Relaxed crystal structures

ScRhP (P-62m), relaxed in PBE:
{"group": "P-62m", "cell": {"a": 6.441, "c": 3.817}, "sites": [["Sc", "3g", 0.5823, 0, 0.5], ["Rh", "3f", 0.2486, 0, 0], ["P", "2c", "1/3", "2/3", 0], ["P", "1b", 0, 0, 0.5]]}

BaRh2P2 (I4/mmm), relaxed in PBE:
{"group": "I4/mmm", "cell": {"a": 3.963, "c": 12.75}, "sites": [["Ba", "2a", 0, 0, 0], ["Rh", "4d", 0, 0.5, 0.25], ["P", "4e", 0, 0, 0.3508]]}

NbRhP (Pnma), relaxed in PBE:
{"group": "Pnma", "cell": {"a": 6.344, "b": 3.776, "c": 7.192}, "sites": [["Nb", "4c", 0.0305, 0.25, 0.6682], ["Rh", "4c", 0.1476, 0.25, 0.0615], ["P", "4c", 0.763, 0.25, 0.1249]]}

VRhP (Pnma), relaxed in PBE:
{"group": "Pnma", "cell": {"a": 6.02, "b": 3.751, "c": 7.015}, "sites": [["V", "4c", 0.0296, 0.25, 0.6703], ["Rh", "4c", 0.1446, 0.25, 0.0667], ["P", "4c", 0.7473, 0.25, 0.1181]]}

CoRhP (Pnma), relaxed in PBE:
{"group": "Pnma", "cell": {"a": 5.775, "b": 3.669, "c": 6.703}, "sites": [["Rh", "4c", 0.0358, 0.25, 0.6656], ["Co", "4c", 0.1402, 0.25, 0.0658], ["P", "4c", 0.7662, 0.25, 0.1239]]}

ScRhP (Pnma), relaxed in PBE:
{"group": "Pnma", "cell": {"a": 6.439, "b": 3.869, "c": 7.348}, "sites": [["Sc", "4c", 0.0272, 0.25, 0.6804], ["Rh", "4c", 0.1524, 0.25, 0.0607], ["P", "4c", 0.7688, 0.25, 0.1221]]}

SrRh2P2 (I4/mmm), relaxed in PBE:
{"group": "I4/mmm", "cell": {"a": 3.964, "c": 11.865}, "sites": [["Sr", "2a", 0, 0, 0], ["Rh", "4d", 0, 0.5, 0.25], ["P", "4e", 0, 0, 0.3586]]}

LaRh2P2 (I4/mmm), relaxed in PBE:
{"group": "I4/mmm", "cell": {"a": 3.94, "c": 11.459}, "sites": [["La", "2a", 0, 0, 0], ["Rh", "4d", 0, 0.5, 0.25], ["P", "4e", 0, 0, 0.3661]]}
